Relaxed structures from a DFT study of Si on Ga's site at the As core of the 90° Shockley partial in GaAs (F-43m)

They can include metastable forms and reference structures, such as a clean host or a free molecule. Learned potentials proposed many of the starting structures, and made any amorphous part.

The defect in the dipole's cell (As288Ga287Si, net moment 1 μB), relaxed in r2SCAN:
576
Lattice="19.6274 -19.6999 0.0151 21.968 19.6999 -0.0305 0 0 16.0337" pbc="T T T"
As 10.981 -10.266 0.008
As 20.332 -6.972 0.003
As 27.202 -6.984 -0.002
Ga 29.508 -6.203 0.014
Ga 8.6 -6.126 0.005
Ga 22.652 -6.145 0.004
As 8.509 -3.665 0.007
As 22.779 -3.686 0.007
As 29.553 -3.747 0.002
Ga 18.197 -2.87 0.005
Ga 25.105 -2.858 0.006
As 18.54 -0.425 0.008
Ga 1.115 0.419 0
Ga 20.873 0.42 0.007
As 21.142 2.871 -0.001
Ga 30.566 3.6 0.029
Ga 23.475 3.705 0
Ga 16.64 3.752 -0.004
As 30.601 6.088 0.008
As 16.708 6.186 -0.002
As 23.582 6.161 -0.005
Ga 32.938 6.941 -0.019
Ga 19.003 6.994 -0.009
Ga 25.913 6.972 -0.002
As 12.13 9.422 -0.014
As 19.023 9.44 -0.011
As 25.948 9.435 -0.011
Ga 14.439 10.184 -0.004
Ga 21.321 10.266 -0.018
Ga 28.275 10.252 -0.005
As 14.423 12.612 0.014
As 28.251 12.72 -0.02
As 3.463 -0.415 0.057
Ga 7.904 0.415 0.055
Ga 31.865 -3.051 0.151
Ga 13.891 0.619 0.255
As 32.421 -0.625 0.537
Ga 11.631 0.615 1.315
As 34.718 -0.604 1.738
As 12.24 -3.576 1.849
Ga 12.178 -6.063 1.936
As 10.965 2.936 1.893
Ga 8.701 7.023 1.943
As 16.978 -16.821 1.997
Ga 19.281 -15.984 2.003
As 19.17 -13.531 2.002
As 26.044 -13.497 1.983
Ga 14.462 -12.767 2.003
Ga 21.476 -12.706 2.001
As 14.463 -10.278 1.998
As 21.447 -10.251 2.002
As 28.305 -10.247 1.987
Ga 30.609 -9.484 2.002
Ga 9.818 -9.405 2.016
Ga 16.799 -9.441 2.006
Ga 23.75 -9.416 2.004
As 30.601 -7.056 2.016
As 16.844 -6.97 2.013
As 23.788 -6.963 2.006
As 9.83 -6.909 2.004
Ga 32.911 -6.351 2.048
Ga 19.184 -6.153 2.01
Ga 26.096 -6.143 2.005
As 5.028 -3.674 2.012
As 19.319 -3.692 2.018
As 26.207 -3.682 2.012
Ga 35.105 -3.031 1.966
Ga 21.663 -2.855 2.013
Ga 28.534 -2.911 2.032
Ga 14.68 -2.82 1.976
As 22.01 -0.409 2.004
As 28.867 -0.416 2.01
Ga 17.492 0.419 2.025
Ga 24.391 0.419 1.988
Ga 39.285 0.427 1.956
As 4.237 2.876 1.989
As 17.714 2.872 2
As 24.639 2.871 1.994
Ga 34.166 3.524 1.98
Ga 20.021 3.702 2.002
Ga 27.01 3.658 2.011
Ga 6.488 3.764 1.954
Ga 13.209 3.826 1.968
As 34.088 6.038 1.977
As 27.088 6.131 1.995
As 13.268 6.243 1.997
As 20.127 6.157 1.996
Ga 29.436 6.929 2.021
Ga 15.575 6.987 2.003
Ga 22.436 6.988 1.997
As 15.581 9.421 2.011
As 22.473 9.446 1.989
As 29.464 9.42 1.997
Ga 17.871 10.245 1.993
Ga 24.788 10.27 1.989
As 17.833 12.692 1.986
As 24.763 12.732 1.981
Ga 20.119 13.525 1.978
Ga 27.082 13.562 1.986
As 20.011 15.976 1.963
Ga 22.289 16.815 1.963
As 21.977 19.273 1.965
As 32.889 -3.949 2.128
Ga 7.347 -2.801 2.051
As 15.193 -0.404 2.058
Ga 4.645 0.429 2.051
As 31.661 2.698 2.078
As 7.032 -0.345 2.192
Si 31.121 0.331 2.248
As 11.758 -0.367 3.647
Ga 11.182 -2.763 3.907
As 38.118 -0.432 3.91
Ga 35.716 0.366 3.887
Ga 9.856 3.813 3.923
As 9.846 6.242 3.939
As 20.44 -16.82 4.005
Ga 22.729 -15.983 4.009
As 15.67 -13.556 4.003
As 22.623 -13.532 4.006
Ga 17.993 -12.722 4.004
Ga 24.913 -12.7 4.001
As 10.981 -10.282 4.011
As 17.973 -10.262 4.005
As 24.88 -10.251 4.005
Ga 13.301 -9.402 3.994
Ga 20.293 -9.436 4.005
Ga 27.176 -9.434 3.996
As 20.339 -6.979 4.007
As 27.192 -6.994 4.009
As 13.325 -6.91 3.974
Ga 29.492 -6.214 4.018
Ga 15.681 -6.117 4.013
Ga 22.656 -6.142 4.009
Ga 8.674 -6.017 4.014
As 36.235 -3.755 4.003
As 22.791 -3.688 4.009
As 15.779 -3.648 4.024
As 8.698 -3.505 4.018
Ga 3.789 -2.881 4.004
Ga 18.163 -2.853 4.014
Ga 25.115 -2.854 4.028
As 32.289 -0.604 4.011
As 3.453 -0.424 4.006
As 25.473 -0.414 4.011
Ga 1.131 0.425 3.983
Ga 14.058 0.409 4.049
Ga 20.869 0.42 4.018
As 28.137 2.827 4.044
As 35.402 2.817 3.983
As 14.286 2.877 3.954
As 21.152 2.871 4
As 7.573 2.999 3.98
Ga 16.584 3.689 3.998
Ga 23.488 3.701 4.001
Ga 37.735 3.683 3.964
As 16.682 6.142 4.004
As 30.6 6.061 4.036
As 23.594 6.164 3.994
Ga 32.936 6.919 3.993
Ga 12.137 7.029 3.997
Ga 18.983 6.965 3.999
Ga 25.926 6.984 3.995
As 19.012 9.417 3.993
As 12.13 9.454 4.002
As 25.969 9.455 3.988
Ga 14.442 10.205 4.024
Ga 21.31 10.252 3.993
Ga 28.302 10.289 3.994
As 14.422 12.63 4.049
As 21.274 12.707 3.984
As 28.308 12.776 3.984
Ga 16.686 13.496 3.994
Ga 23.575 13.532 3.981
As 23.46 15.987 3.971
Ga 18.856 16.819 3.96
As 29.519 -3.779 4.057
Ga 31.784 -2.977 4.084
As 18.514 -0.409 4.065
Ga 30.535 3.563 4.112
Ga 27.848 0.368 4.155
Ga 8.063 0.612 4.266
Ga 10.317 0.608 5.332
Ga 39.266 0.415 5.927
As 10.941 2.93 5.903
As 16.956 -16.829 6.002
Ga 19.266 -15.994 6.007
As 19.161 -13.539 6.011
As 26.046 -13.493 6.017
Ga 14.491 -12.722 6.005
Ga 21.469 -12.714 6.011
As 21.439 -10.258 6.011
As 14.479 -10.25 5.994
As 28.313 -10.243 5.996
Ga 30.612 -9.455 6.017
Ga 9.817 -9.41 6.013
Ga 16.811 -9.432 6.005
Ga 23.742 -9.421 6.006
As 16.854 -6.97 6.002
As 23.779 -6.971 6.014
As 30.608 -7.025 6.026
As 9.829 -6.915 6.014
Ga 19.189 -6.154 6.007
Ga 12.175 -6.065 5.997
Ga 26.086 -6.149 6.015
As 5.005 -3.702 6
As 19.318 -3.698 6.004
As 26.197 -3.704 6.031
As 12.229 -3.573 5.996
Ga 21.658 -2.864 6.007
Ga 35.095 -2.919 6.003
Ga 7.313 -2.824 6.002
Ga 28.478 -2.799 6.044
As 34.796 -0.473 5.956
As 21.983 -0.417 6.007
Ga 4.482 0.427 6.036
Ga 24.314 0.425 5.994
As 4.234 2.885 6
As 17.695 2.864 6.006
As 24.617 2.877 6.01
Ga 34.195 3.639 6.014
Ga 13.232 3.725 5.965
Ga 20.015 3.688 6.001
Ga 26.974 3.701 6.026
Ga 6.498 3.767 6.01
As 20.123 6.147 6.001
As 34.139 6.116 5.996
As 13.257 6.171 5.985
As 27.072 6.161 6.007
Ga 29.423 6.945 6.022
Ga 8.709 7.02 5.958
Ga 15.557 6.964 6.008
Ga 22.437 6.975 5.999
As 15.576 9.404 6.023
As 22.47 9.434 5.994
As 29.459 9.43 6.001
Ga 17.87 10.228 5.997
Ga 24.785 10.256 5.992
As 17.839 12.673 5.987
As 24.754 12.716 5.984
Ga 20.118 13.53 5.986
Ga 27.071 13.54 5.981
As 20.009 15.986 5.971
Ga 22.291 16.824 5.974
As 21.993 19.285 5.959
Ga 32.898 -6.245 6.056
As 32.868 -3.814 6.099
Ga 14.641 -2.791 6.05
As 29.11 -0.459 6.063
As 6.77 -0.407 6.086
Ga 17.329 0.42 6.066
As 31.853 2.778 6.107
As 14.931 -0.339 6.191
Ga 32.36 0.348 6.254
As 10.197 -0.393 7.648
Ga 10.824 -2.788 7.906
Ga 27.742 0.364 7.869
Ga 35.943 0.384 7.886
Ga 9.871 3.782 7.922
As 20.432 -16.824 8.013
Ga 22.721 -15.99 8.016
As 15.675 -13.536 8.013
As 22.623 -13.534 8.014
Ga 17.996 -12.711 8.016
Ga 24.904 -12.671 8.009
As 10.976 -10.268 8.022
As 17.968 -10.252 8.015
As 24.879 -10.23 8.011
Ga 13.309 -9.428 8.002
Ga 20.288 -9.433 8.014
Ga 27.182 -9.426 8.001
As 13.353 -6.951 7.981
As 20.324 -6.977 8.018
As 27.203 -6.984 8.015
Ga 29.504 -6.19 8.03
Ga 8.6 -6.126 8.019
Ga 15.702 -6.147 8.01
Ga 22.64 -6.149 8.015
As 36.236 -3.796 7.983
As 8.509 -3.665 8.022
As 15.829 -3.689 8.008
As 22.755 -3.695 8.02
As 29.551 -3.747 8.032
Ga 3.817 -2.87 8.016
Ga 18.191 -2.873 8.014
Ga 25.071 -2.857 8.009
As 18.529 -0.428 8.013
As 25.384 -0.415 8.007
As 38.242 -0.439 7.965
Ga 1.123 0.42 8.024
Ga 20.855 0.421 7.999
As 28.127 2.822 8.009
As 35.437 2.817 8
As 7.627 2.888 7.991
As 21.138 2.869 8.01
As 14.354 3.001 8.003
Ga 23.472 3.702 8.011
Ga 37.744 3.707 7.986
Ga 16.642 3.75 8.009
As 30.589 6.076 8.024
As 9.84 6.214 7.956
As 16.71 6.185 8.012
As 23.582 6.16 8.008
Ga 32.924 6.937 7.995
Ga 12.138 6.993 7.984
Ga 19.005 6.992 8.006
Ga 25.912 6.978 8.013
As 12.132 9.423 7.991
As 19.025 9.438 8.004
As 25.947 9.439 8.003
Ga 14.429 10.22 8.021
Ga 28.277 10.249 8.006
Ga 21.323 10.264 7.998
As 14.403 12.658 8.047
As 21.285 12.718 7.99
As 28.252 12.718 7.993
Ga 16.691 13.467 7.989
Ga 23.587 13.542 7.989
As 23.48 15.998 7.978
Ga 18.854 16.797 7.981
As 3.468 -0.416 8.077
Ga 7.904 0.415 8.071
Ga 30.532 3.577 8.066
Ga 31.856 -3.024 8.177
Ga 13.895 0.618 8.269
As 32.363 -0.634 8.638
Ga 11.635 0.615 9.329
As 34.669 -0.612 9.717
As 12.241 -3.575 9.866
As 10.966 2.935 9.908
As 16.981 -16.818 10.008
Ga 19.283 -15.984 10.017
As 19.169 -13.532 10.017
As 26.044 -13.5 9.998
Ga 14.463 -12.753 10.017
Ga 21.473 -12.711 10.016
As 14.463 -10.269 10.014
As 21.439 -10.257 10.016
As 28.306 -10.253 10
Ga 30.617 -9.502 10.01
Ga 9.816 -9.4 10.029
Ga 16.798 -9.438 10.021
Ga 23.741 -9.427 10.018
As 30.608 -7.079 10.015
As 16.839 -6.97 10.029
As 23.769 -6.977 10.019
As 9.83 -6.906 10.02
Ga 19.176 -6.156 10.024
Ga 26.074 -6.164 10.014
Ga 12.179 -6.061 9.952
As 5.03 -3.675 10.028
As 19.299 -3.696 10.034
As 26.162 -3.711 10.014
Ga 35.098 -3.022 9.988
Ga 21.636 -2.861 10.022
Ga 28.467 -2.914 10.026
Ga 14.681 -2.819 9.992
As 28.704 -0.456 9.958
As 21.922 -0.41 10.028
Ga 17.496 0.415 10.041
Ga 24.258 0.433 9.994
Ga 39.294 0.431 9.975
As 4.237 2.874 10.005
As 17.714 2.868 10.015
As 24.616 2.876 10.017
Ga 34.137 3.561 9.995
Ga 20.02 3.698 10.018
Ga 26.991 3.677 10.014
Ga 6.489 3.762 9.969
Ga 13.211 3.825 9.983
As 27.077 6.145 10.017
As 34.092 6.065 9.992
As 13.268 6.243 10.01
As 20.128 6.153 10.011
Ga 29.429 6.934 10.031
Ga 8.702 7.018 9.957
Ga 15.575 6.988 10.015
Ga 22.438 6.986 10.012
As 15.581 9.423 10.02
As 22.474 9.444 10.005
As 29.462 9.424 10.012
Ga 17.873 10.24 10.01
Ga 24.788 10.271 10.006
As 17.837 12.685 10.003
As 24.765 12.732 9.997
Ga 20.121 13.522 9.996
Ga 27.084 13.561 10.001
As 20.015 15.975 9.981
Ga 22.293 16.814 9.982
As 21.982 19.272 9.989
Ga 32.895 -6.302 10.101
Ga 7.349 -2.802 10.067
As 15.196 -0.404 10.075
Ga 4.649 0.429 10.069
As 31.687 2.751 10.109
As 32.855 -3.877 10.2
As 7.035 -0.345 10.209
Ga 30.973 0.374 10.376
As 11.76 -0.366 11.663
Ga 35.69 0.404 11.84
Ga 11.184 -2.762 11.925
As 38.084 -0.431 11.906
Ga 27.632 0.397 11.942
Ga 9.857 3.81 11.939
As 20.439 -16.823 12.021
Ga 22.727 -15.989 12.025
As 15.673 -13.547 12.016
As 22.616 -13.54 12.022
Ga 17.995 -12.72 12.019
Ga 24.907 -12.715 12.017
As 10.98 -10.268 12.028
As 17.97 -10.261 12.021
As 24.865 -10.272 12.019
Ga 27.16 -9.473 12.01
Ga 13.303 -9.396 12.01
Ga 20.289 -9.44 12.021
As 20.327 -6.983 12.023
As 27.157 -7.042 12.017
As 13.325 -6.905 11.992
Ga 29.467 -6.331 12.018
Ga 22.641 -6.152 12.021
Ga 15.681 -6.116 12.031
Ga 8.675 -6.016 12.031
As 29.452 -3.919 12.009
As 36.238 -3.764 12.01
As 22.756 -3.698 12.023
As 15.776 -3.648 12.044
As 8.701 -3.504 12.036
Ga 3.793 -2.882 12.021
Ga 18.159 -2.855 12.037
Ga 25.071 -2.872 12.014
As 3.457 -0.425 12.025
As 25.327 -0.419 12.012
Ga 1.136 0.424 12.002
As 28.133 2.827 12.038
As 35.411 2.849 11.979
As 14.286 2.878 11.972
As 21.143 2.873 12.024
As 7.573 2.997 11.997
Ga 16.585 3.685 12.013
Ga 23.475 3.708 12.018
Ga 37.748 3.694 11.973
As 16.684 6.136 12.015
As 9.845 6.238 11.955
As 23.591 6.169 12.016
Ga 32.934 6.937 12.004
Ga 12.138 7.022 12.014
Ga 18.984 6.961 12.015
Ga 25.921 6.994 12.013
As 12.13 9.446 12.018
As 19.015 9.412 12.009
As 25.968 9.462 12.008
Ga 14.442 10.193 12.035
Ga 21.312 10.249 12.009
Ga 28.302 10.292 12.011
As 21.278 12.704 11.999
As 28.309 12.778 12.001
Ga 16.691 13.485 12.009
Ga 23.578 13.531 11.999
As 23.465 15.986 11.988
Ga 18.854 16.817 11.972
As 18.499 -0.409 12.097
Ga 14.061 0.409 12.066
Ga 20.845 0.423 12.06
Ga 30.555 3.603 12.1
As 30.591 6.091 12.062
As 14.427 12.62 12.063
Ga 31.669 -3.053 12.199
Ga 8.065 0.611 12.283
As 31.136 -0.648 12.697
Ga 10.318 0.608 13.349
As 28.869 -0.62 13.791
As 34.792 -0.48 13.892
Ga 39.245 0.416 13.929
As 10.941 2.929 13.921
As 16.958 -16.828 14.013
Ga 19.269 -15.996 14.023
As 19.158 -13.541 14.027
As 26.043 -13.499 14.035
Ga 14.507 -12.707 14.02
Ga 21.466 -12.72 14.028
As 21.431 -10.265 14.028
As 28.309 -10.254 14.015
As 14.485 -10.238 14.012
Ga 30.613 -9.478 14.04
Ga 9.818 -9.406 14.033
Ga 16.817 -9.426 14.024
Ga 23.733 -9.438 14.022
As 30.605 -7.051 14.045
As 16.857 -6.965 14.021
As 23.758 -6.99 14.028
As 9.83 -6.912 14.034
Ga 19.192 -6.152 14.028
Ga 26.064 -6.197 14.025
Ga 12.176 -6.064 14.016
As 26.127 -3.751 14.028
As 5.007 -3.702 14.018
As 19.32 -3.696 14.028
As 12.23 -3.572 14.015
Ga 28.427 -3.022 13.994
Ga 21.659 -2.862 14.034
Ga 35.084 -2.945 13.997
Ga 7.315 -2.824 14.02
As 21.984 -0.415 14.048
Ga 24.311 0.437 14.042
As 4.233 2.883 14.017
As 17.693 2.865 14.027
As 24.611 2.884 14.028
Ga 13.231 3.725 13.984
Ga 20.012 3.689 14.025
Ga 26.966 3.701 14.009
Ga 34.234 3.686 14.021
Ga 6.497 3.764 14.027
As 20.122 6.148 14.022
As 34.154 6.148 14.006
As 13.255 6.17 14.005
As 27.072 6.161 14.023
Ga 8.707 7.01 13.976
Ga 15.559 6.952 14.02
Ga 22.434 6.978 14.019
Ga 29.42 6.959 14.044
As 15.582 9.388 14.029
As 22.47 9.436 14.014
As 29.457 9.44 14.023
Ga 17.872 10.223 14.012
Ga 24.785 10.257 14.013
As 17.844 12.669 14.002
As 24.755 12.717 14.003
Ga 20.122 13.529 13.999
Ga 27.072 13.54 14
As 20.013 15.987 13.981
Ga 22.294 16.825 13.988
As 21.979 19.285 13.967
Ga 32.904 -6.295 14.074
As 32.871 -3.861 14.128
Ga 14.641 -2.79 14.072
As 6.772 -0.408 14.104
Ga 4.484 0.426 14.054
Ga 17.326 0.422 14.097
As 31.903 2.829 14.11
As 14.929 -0.338 14.214
Ga 32.549 0.448 14.332
As 10.197 -0.393 15.667
Ga 10.824 -2.788 15.925
Ga 27.93 0.422 15.946
Ga 35.916 0.367 15.876
Ga 9.87 3.78 15.94
As 20.43 -16.824 16.03
Ga 22.72 -15.99 16.034
As 15.677 -13.539 16.029
As 22.622 -13.535 16.032
Ga 17.998 -12.712 16.035
Ga 24.904 -12.672 16.027
As 17.971 -10.251 16.033
As 24.879 -10.231 16.028
Ga 13.313 -9.426 16.021
Ga 20.292 -9.431 16.034
Ga 27.182 -9.429 16.019
As 13.356 -6.95 16
Ga 15.706 -6.145 16.03
As 36.238 -3.789 15.986
As 15.834 -3.687 16.028
Ga 3.816 -2.869 16.032
As 25.53 -0.417 15.982
As 38.227 -0.44 15.969
As 35.445 2.809 15.999
As 7.626 2.888 16.009
As 28.168 2.863 15.991
As 14.352 3.002 16.022
Ga 37.755 3.702 16.004
As 9.838 6.212 15.976
Ga 12.136 6.992 16.007
As 21.284 12.721 16.007
Ga 16.694 13.468 15.999
Ga 23.586 13.544 16.007
As 23.479 16 15.995
Ga 18.859 16.797 15.988
